Relaxed structures from a DFT study of these cases:
- interstitial Cl in Rh2Si (Pnma)
- Cl on Si's site in Rh2Si (Pnma)
- Cl on Rh's site in Rh2Si (Pnma)

They can include metastable forms and reference structures, such as a clean host or a free molecule. Learned potentials proposed many of the starting structures, and made any amorphous part.

A periodic cell (ClRh127Si64), relaxed in r2SCAN:
192
Lattice="0 0 -14.7212 -10.9203 -7.8517 -7.3606 -10.9203 7.8517 7.3606" pbc="T T T"
Rh -11.085 -6.903 -20.665
Si -12.435 -4.911 -19.186
Si -6.979 -4.901 -19.171
Rh -10.062 -4.914 -18.925
Rh -11.789 -6.868 -17.891
Rh -13.51 -4.906 -16.964
Rh -8.048 -4.891 -16.962
Rh -10.782 -4.904 -16.161
Si -12.144 -6.863 -15.512
Si -17.571 -2.944 -15.507
Si -12.146 -2.944 -15.506
Si -6.705 -2.944 -15.507
Rh -14.522 -2.944 -15.242
Rh -9.062 -2.944 -15.233
Rh -12.788 -4.904 -14.209
Rh -7.324 -4.914 -14.19
Rh -18.233 -0.998 -14.206
Rh -12.788 -0.985 -14.209
Rh -7.324 -0.975 -14.19
Rh -1.905 -1.039 -14.205
Si -9.699 -4.907 -13.939
Si -15.16 -0.984 -13.94
Si -9.699 -0.982 -13.939
Si -4.324 -0.892 -13.873
Rh -11.059 -6.862 -13.287
Rh -16.512 -2.944 -13.27
Rh -11.071 -2.944 -13.282
Rh -5.545 -2.944 -13.338
Rh -16.521 0.965 -13.29
Rh -11.059 0.973 -13.287
Rh -5.631 1.026 -13.257
Rh -13.794 -2.944 -12.482
Rh -8.344 -2.944 -12.488
Rh -19.255 0.982 -12.485
Rh -13.789 0.973 -12.49
Rh -8.341 0.985 -12.484
Rh -2.885 0.961 -12.483
Si -12.432 -4.898 -11.824
Si -7.004 -4.911 -11.807
Si -17.882 -0.972 -11.818
Si -12.432 -0.991 -11.824
Si -7.004 -0.978 -11.807
Si -1.506 -0.985 -11.817
Si -12.413 2.939 -11.83
Si -6.976 2.948 -11.819
Rh -10.054 -4.901 -11.555
Rh -15.509 -0.978 -11.553
Rh -10.054 -0.987 -11.555
Rh -15.531 2.921 -11.597
Rh -10.044 2.943 -11.56
Rh -4.593 2.943 -11.554
Rh -4.634 -0.984 -11.534
Rh -11.787 -6.859 -10.542
Rh -17.246 -2.944 -10.519
Rh -11.787 -2.944 -10.517
Rh -6.354 -2.944 -10.53
Rh -17.254 0.979 -10.527
Rh -11.787 0.97 -10.542
Rh -6.34 0.987 -10.515
Si -14.872 -2.944 -10.26
Si -9.413 -2.944 -10.252
Si -20.33 0.99 -10.258
Si -14.871 0.989 -10.262
Si -9.403 0.972 -10.264
Si -3.959 0.979 -10.262
Rh -13.548 2.955 -9.652
Rh -13.514 -4.911 -9.597
Rh -8.056 -4.903 -9.586
Rh -18.97 -0.981 -9.597
Rh -13.514 -0.978 -9.597
Rh -8.056 -0.986 -9.586
Rh -2.591 -0.977 -9.605
Rh -8.046 2.951 -9.594
Rh -10.783 -4.912 -8.794
Rh -16.244 -0.98 -8.802
Rh -10.783 -0.977 -8.794
Rh -5.326 -0.987 -8.798
Rh -10.762 2.844 -8.809
Rh -16.242 2.945 -8.752
Rh -5.315 2.942 -8.808
Si -12.186 -6.872 -8.149
Si -17.603 -2.944 -8.14
Si -12.141 -2.944 -8.135
Si -6.695 -2.944 -8.145
Si -17.593 0.989 -8.145
Si -12.186 0.984 -8.149
Si -6.669 0.982 -8.132
Si -11.534 4.907 -8.137
Rh -14.518 -2.944 -7.881
Rh -9.064 -2.944 -7.864
Rh -19.97 0.986 -7.882
Rh -14.536 0.986 -7.873
Rh -9.029 0.967 -7.872
Rh -3.597 0.987 -7.884
Cl -13.911 4.907 -7.907
Rh -9.08 4.907 -7.853
Rh -1.86 -0.969 -6.851
Rh -12.792 -4.911 -6.841
Rh -7.325 -4.905 -6.831
Rh -18.256 -0.987 -6.849
Rh -12.792 -0.977 -6.841
Rh -7.325 -0.984 -6.831
Rh -12.825 3.002 -6.844
Rh -7.313 2.961 -6.846
Si -9.708 -4.916 -6.577
Si -15.161 -0.989 -6.58
Si -9.708 -0.973 -6.577
Si -4.241 -0.976 -6.599
Si -9.665 2.926 -6.552
Si -4.239 2.947 -6.58
Si -9.665 6.889 -6.552
Si -15.244 2.855 -6.513
Rh -16.523 -2.944 -5.921
Rh -11.063 -2.944 -5.919
Rh -5.601 -2.944 -5.933
Rh -16.551 0.937 -5.896
Rh -11.085 1.014 -5.943
Rh -5.601 0.998 -5.929
Rh -11.075 4.907 -5.85
Rh -13.795 -2.944 -5.124
Rh -8.32 -2.944 -5.097
Rh -19.261 0.978 -5.124
Rh -13.805 1.002 -5.122
Rh -8.335 0.981 -5.124
Rh -2.869 0.99 -5.13
Rh -8.317 4.907 -5.109
Rh -13.807 4.907 -5.031
Si -17.896 -0.985 -4.459
Si -12.435 -0.978 -4.465
Si -1.493 -0.977 -4.469
Si -12.426 2.948 -4.456
Si -6.962 2.935 -4.457
Si -6.979 -0.988 -4.45
Rh -15.513 -0.98 -4.193
Rh -10.062 -0.974 -4.203
Rh -4.61 -0.958 -4.236
Rh -15.554 2.947 -4.174
Rh -10.051 2.939 -4.184
Rh -4.588 2.941 -4.192
Rh -10.051 6.876 -4.184
Rh -17.246 -2.944 -3.169
Rh -11.794 -2.944 -3.167
Rh -17.261 0.975 -3.154
Rh -11.789 0.98 -3.17
Rh -6.334 0.984 -3.166
Rh -6.273 -2.944 -3.141
Rh -11.763 4.907 -3.124
Si -14.869 -2.944 -2.903
Si -9.431 -2.944 -2.9
Si -20.324 0.991 -2.903
Si -14.879 0.984 -2.901
Si -9.409 0.973 -2.897
Si -3.95 0.974 -2.902
Si -14.905 4.907 -2.875
Si -9.394 4.907 -2.904
Rh -2.627 -0.992 -2.291
Rh -18.966 -0.988 -2.234
Rh -13.51 -0.982 -2.243
Rh -8.048 -0.998 -2.24
Rh -13.511 2.939 -2.245
Rh -8.05 2.944 -2.237
Rh -16.236 -0.979 -1.448
Rh -10.782 -0.985 -1.44
Rh -5.321 -0.982 -1.391
Rh -16.247 2.95 -1.437
Rh -10.778 2.932 -1.439
Rh -5.324 2.943 -1.441
Rh -10.778 6.882 -1.439
Si -17.59 0.981 -0.772
Si -12.144 0.974 -0.791
Si -6.673 0.974 -0.784
Si -12.134 4.907 -0.766
Rh -19.949 0.995 -0.511
Rh -14.517 0.976 -0.524
Rh -9.05 0.977 -0.522
Rh -3.615 0.977 -0.512
Rh -14.507 4.907 -0.525
Rh -9.062 4.907 -0.524
Rh -12.781 2.932 0.51
Rh -7.336 2.95 0.512
Si -15.161 2.939 0.761
Si -9.705 2.938 0.776
Si -4.241 2.952 0.78
Si -9.705 6.877 0.776
Rh -11.056 4.907 1.434
Rh -13.774 4.907 2.171
Rh -8.329 4.907 2.226
Rh -10.044 6.872 3.161
Rh -11.773 4.907 4.187
Si -14.848 4.907 4.255
Si -9.383 4.907 4.441
Rh -10.762 6.971 5.912

A periodic cell (ClRh127Si64), relaxed in r2SCAN:
192
Lattice="0 0 -14.7212 -10.9203 -7.8517 -7.3606 -10.9203 7.8517 7.3606" pbc="T T T"
Rh -11.047 -6.85 -20.649
Si -12.424 -4.908 -19.182
Si -7 -4.906 -19.168
Rh -10.046 -4.909 -18.914
Rh -11.785 -6.871 -17.894
Rh -13.511 -4.906 -16.969
Rh -8.061 -4.9 -16.943
Rh -10.792 -4.916 -16.167
Si -12.141 -6.867 -15.512
Si -17.604 -2.944 -15.511
Si -12.136 -2.944 -15.499
Si -6.755 -2.944 -15.494
Rh -14.511 -2.944 -15.242
Rh -9.106 -2.944 -15.228
Rh -12.782 -4.905 -14.205
Rh -7.368 -4.905 -14.174
Rh -18.255 -1.004 -14.206
Rh -12.782 -0.983 -14.205
Rh -7.368 -0.983 -14.174
Rh -1.807 -1.022 -14.221
Si -9.731 -4.911 -13.936
Si -15.154 -0.988 -13.938
Si -9.731 -0.978 -13.936
Si -4.185 -0.957 -13.844
Rh -11.065 -6.873 -13.28
Rh -16.518 -2.944 -13.277
Rh -11.078 -2.944 -13.263
Rh -5.566 -2.944 -13.34
Rh -16.524 0.952 -13.299
Rh -11.065 0.984 -13.28
Rh -5.615 0.98 -13.273
Rh -13.798 -2.944 -12.482
Rh -8.348 -2.944 -12.471
Rh -19.246 0.98 -12.483
Rh -13.792 0.98 -12.486
Rh -8.34 0.99 -12.481
Rh -2.873 0.954 -12.481
Si -12.441 -4.902 -11.818
Si -6.994 -4.907 -11.809
Si -17.88 -0.978 -11.819
Si -12.441 -0.986 -11.818
Si -6.994 -0.982 -11.809
Si -1.511 -0.993 -11.838
Si -12.399 2.948 -11.848
Si -6.97 2.945 -11.823
Rh -15.507 -0.978 -11.55
Rh -15.546 2.9 -11.583
Rh -10.04 2.948 -11.563
Rh -4.594 2.938 -11.562
Rh -10.062 -4.91 -11.549
Rh -10.062 -0.979 -11.549
Rh -4.628 -0.986 -11.529
Rh -11.797 -6.866 -10.534
Rh -17.239 -2.944 -10.515
Rh -11.794 -2.944 -10.513
Rh -6.337 -2.944 -10.519
Rh -17.266 0.976 -10.521
Rh -11.797 0.978 -10.534
Rh -6.339 0.988 -10.52
Si -14.868 -2.944 -10.255
Si -9.418 -2.944 -10.255
Si -20.326 0.984 -10.257
Si -9.407 0.978 -10.265
Si -3.959 0.982 -10.263
Si -14.88 0.98 -10.243
Rh -13.486 2.921 -9.653
Rh -13.513 -4.91 -9.589
Rh -8.053 -4.902 -9.591
Rh -18.968 -0.986 -9.593
Rh -13.513 -0.979 -9.589
Rh -8.053 -0.987 -9.591
Rh -2.592 -0.974 -9.611
Rh -8.043 2.957 -9.593
Rh -10.783 -4.912 -8.796
Rh -16.236 -0.97 -8.795
Rh -10.783 -0.977 -8.796
Rh -5.327 -0.975 -8.799
Rh -10.748 2.867 -8.823
Rh -5.317 2.947 -8.802
Rh -16.275 2.903 -8.698
Cl -14.425 4.907 -8.494
Si -12.159 -6.871 -8.141
Si -17.597 -2.944 -8.14
Si -12.139 -2.944 -8.129
Si -6.685 -2.944 -8.144
Si -17.611 0.987 -8.135
Si -12.159 0.982 -8.141
Si -6.673 0.991 -8.137
Si -11.693 4.907 -8.071
Rh -14.516 -2.944 -7.875
Rh -9.061 -2.944 -7.871
Rh -19.985 0.978 -7.878
Rh -14.507 0.995 -7.859
Rh -9.033 0.971 -7.878
Rh -3.593 0.988 -7.885
Rh -9.114 4.907 -7.851
Rh -1.863 -0.97 -6.861
Rh -12.727 2.985 -6.86
Rh -12.789 -4.906 -6.834
Rh -7.319 -4.907 -6.838
Rh -18.245 -0.982 -6.846
Rh -12.789 -0.983 -6.834
Rh -7.319 -0.982 -6.838
Rh -7.335 2.967 -6.845
Si -9.696 -4.907 -6.579
Si -15.162 -0.976 -6.58
Si -9.696 -0.982 -6.579
Si -4.246 -0.972 -6.597
Si -9.692 2.923 -6.561
Si -4.234 2.951 -6.578
Si -9.692 6.892 -6.561
Si -15.105 2.92 -6.483
Rh -16.518 -2.944 -5.923
Rh -11.063 -2.944 -5.912
Rh -5.599 -2.944 -5.928
Rh -16.535 0.983 -5.912
Rh -11.047 0.961 -5.928
Rh -5.603 1.011 -5.939
Rh -11.051 4.907 -5.821
Rh -13.793 -2.944 -5.117
Rh -8.333 -2.944 -5.129
Rh -19.261 0.973 -5.12
Rh -13.793 1.009 -5.121
Rh -8.326 0.983 -5.122
Rh -2.871 0.983 -5.126
Rh -13.835 4.907 -5.144
Rh -8.327 4.907 -5.1
Si -17.89 -0.982 -4.463
Si -12.424 -0.981 -4.461
Si -1.479 -0.985 -4.488
Si -6.959 2.94 -4.459
Si -12.431 2.956 -4.477
Si -7 -0.982 -4.447
Rh -15.514 -0.975 -4.202
Rh -10.046 -0.98 -4.192
Rh -4.626 -0.937 -4.222
Rh -15.548 2.949 -4.169
Rh -10.052 2.934 -4.182
Rh -4.586 2.941 -4.19
Rh -10.052 6.881 -4.182
Rh -17.243 -2.944 -3.17
Rh -11.784 -2.944 -3.163
Rh -17.259 0.975 -3.16
Rh -11.785 0.982 -3.172
Rh -6.345 0.987 -3.161
Rh -11.799 4.907 -3.155
Rh -6.351 -2.944 -3.139
Si -14.873 -2.944 -2.903
Si -9.414 -2.944 -2.903
Si -20.327 0.985 -2.904
Si -14.879 0.981 -2.902
Si -9.405 0.979 -2.897
Si -3.96 0.983 -2.882
Si -14.872 4.907 -2.912
Si -9.42 4.907 -2.896
Rh -2.565 -0.958 -2.292
Rh -13.512 2.937 -2.25
Rh -18.963 -0.994 -2.232
Rh -13.511 -0.982 -2.248
Rh -8.061 -0.989 -2.222
Rh -8.048 2.949 -2.233
Rh -16.237 -0.984 -1.442
Rh -10.792 -0.973 -1.446
Rh -16.248 2.938 -1.438
Rh -10.782 2.949 -1.447
Rh -5.315 2.933 -1.435
Rh -10.782 6.866 -1.447
Rh -5.355 -0.94 -1.337
Si -17.594 0.972 -0.777
Si -12.141 0.978 -0.79
Si -6.69 0.976 -0.775
Si -12.146 4.907 -0.775
Rh -19.953 0.992 -0.518
Rh -14.513 0.975 -0.524
Rh -9.065 0.985 -0.517
Rh -3.587 0.968 -0.498
Rh -14.52 4.907 -0.538
Rh -9.054 4.907 -0.519
Rh -12.783 2.933 0.499
Rh -7.325 2.945 0.514
Si -15.166 2.935 0.764
Si -9.699 2.943 0.774
Si -4.241 2.939 0.78
Si -9.699 6.872 0.774
Rh -11.056 4.907 1.431
Rh -13.766 4.907 2.161
Rh -8.324 4.907 2.229
Rh -10.04 6.866 3.159
Si -14.96 4.907 4.108
Rh -11.759 4.907 4.208
Si -9.385 4.907 4.452
Rh -10.748 6.947 5.898
